Relaxed surfaces of Cu3PdSb (P4/nmm)

Miller indices refer to the conventional cell with roughly a = 4.0 Å, c = 9.3 Å. A slab's termination, or an adsorbate's site, needn't be the most stable one. Unless it was free, the lattice is the bulk crystal's, which may come from another functional.

A (001) slab (6 Cu, 2 Pd and 2 Sb atoms), relaxed in RPBE:
10
Lattice="3.993 0 0 0 3.993 0 0 0 21.597" pbc="T T F"
Sb 0 1.996 7.188
Pd 1.996 0 7.419
Cu 0 0 9.216
Cu 1.996 1.996 9.216
Cu 1.996 0 10.794
Cu 0 1.996 10.803
Cu 0 0 12.381
Cu 1.996 1.996 12.381
Pd 0 1.996 14.178
Sb 1.996 0 14.409

A (001) slab with S added as an adsorbate (24 Cu, 8 Pd, 1 S and 8 Sb atoms), relaxed in RPBE with the first 24 atoms held:
41
Lattice="7.9859 0 0 0 7.9859 0 0 0 21.597" pbc="T T F"
Sb 0 1.996 5.938
Sb 3.993 1.996 5.938
Sb 0 5.989 5.938
Sb 3.993 5.989 5.938
Pd 1.996 0 6.169
Pd 5.989 0 6.169
Pd 1.996 3.993 6.169
Pd 5.989 3.993 6.169
Cu 0 0 7.966
Cu 3.993 0 7.966
Cu 1.996 1.996 7.966
Cu 5.989 1.996 7.966
Cu 0 3.993 7.966
Cu 3.993 3.993 7.966
Cu 1.996 5.989 7.966
Cu 5.989 5.989 7.966
Cu 1.996 0 9.544
Cu 5.989 0 9.544
Cu 1.996 3.993 9.544
Cu 5.989 3.993 9.544
Cu 0 1.996 9.553
Cu 3.993 1.996 9.553
Cu 0 5.989 9.553
Cu 3.993 5.989 9.553
Cu 6.016 2.01 11.14
Cu 3.998 4.011 11.143
Cu 7.972 3.966 11.14
Cu 2.007 5.951 11.087
Cu 5.971 5.984 11.143
Cu 4.031 7.975 11.087
Cu 7.982 0.057 11.156
Cu 1.939 2 11.156
Pd 3.979 1.936 12.869
Pd 0.06 6.003 12.869
Pd 3.915 6.068 12.958
Pd 7.849 2.134 13.1
Sb 1.959 0.038 13.236
Sb 2.023 3.966 13.188
Sb 5.903 4.08 13.212
Sb 6.017 7.96 13.188
S 0.855 1.141 15.094

A (001) slab with S added as an adsorbate (24 Cu, 8 Pd, 1 S and 8 Sb atoms), relaxed in RPBE with the first 24 atoms held:
41
Lattice="7.9859 0 0 0 7.9859 0 0 0 21.597" pbc="T T F"
Sb 0 1.996 5.938
Sb 3.993 1.996 5.938
Sb 0 5.989 5.938
Sb 3.993 5.989 5.938
Pd 1.996 0 6.169
Pd 5.989 0 6.169
Pd 1.996 3.993 6.169
Pd 5.989 3.993 6.169
Cu 0 0 7.966
Cu 3.993 0 7.966
Cu 1.996 1.996 7.966
Cu 5.989 1.996 7.966
Cu 0 3.993 7.966
Cu 3.993 3.993 7.966
Cu 1.996 5.989 7.966
Cu 5.989 5.989 7.966
Cu 1.996 0 9.544
Cu 5.989 0 9.544
Cu 1.996 3.993 9.544
Cu 5.989 3.993 9.544
Cu 0 1.996 9.553
Cu 3.993 1.996 9.553
Cu 0 5.989 9.553
Cu 3.993 5.989 9.553
Cu 3.964 0 11.066
Cu 7.98 0 11.123
Cu 3.989 3.993 11.053
Cu 1.973 1.999 11.153
Cu 6.032 2.002 11.15
Cu 0.011 3.993 11.212
Cu 1.973 5.987 11.153
Cu 6.032 5.984 11.15
Pd 4.02 2.159 12.9
Pd 4.02 5.827 12.9
Pd 0.037 1.862 13.077
Pd 0.037 6.124 13.077
Sb 2.188 0 13.211
Sb 5.732 0 13.231
Sb 1.889 3.993 13.218
Sb 6.124 3.993 13.206
S 7.722 0 14.791

A (001) slab with S added as an adsorbate (24 Cu, 8 Pd, 1 S and 8 Sb atoms), relaxed in RPBE with the first 24 atoms held:
41
Lattice="7.9859 0 0 0 7.9859 0 0 0 21.597" pbc="T T F"
Sb 0 1.996 5.938
Sb 3.993 1.996 5.938
Sb 0 5.989 5.938
Sb 3.993 5.989 5.938
Pd 1.996 0 6.169
Pd 5.989 0 6.169
Pd 1.996 3.993 6.169
Pd 5.989 3.993 6.169
Cu 0 0 7.966
Cu 3.993 0 7.966
Cu 1.996 1.996 7.966
Cu 5.989 1.996 7.966
Cu 0 3.993 7.966
Cu 3.993 3.993 7.966
Cu 1.996 5.989 7.966
Cu 5.989 5.989 7.966
Cu 1.996 0 9.544
Cu 5.989 0 9.544
Cu 1.996 3.993 9.544
Cu 5.989 3.993 9.544
Cu 0 1.996 9.553
Cu 3.993 1.996 9.553
Cu 0 5.989 9.553
Cu 3.993 5.989 9.553
Cu 4.017 0 11.088
Cu 7.962 0 11.088
Cu 1.996 2.02 11.088
Cu 1.996 5.966 11.088
Cu 5.989 2.015 11.175
Cu 4.012 3.993 11.175
Cu 7.967 3.993 11.175
Cu 5.989 5.971 11.175
Pd 0.108 1.889 12.927
Pd 3.885 1.889 12.927
Pd 0.108 6.097 12.927
Pd 3.885 6.097 12.927
Sb 5.989 0 13.176
Sb 1.996 3.993 13.176
Sb 5.989 3.993 13.19
Sb 1.996 0 13.67
S 1.996 0 15.97
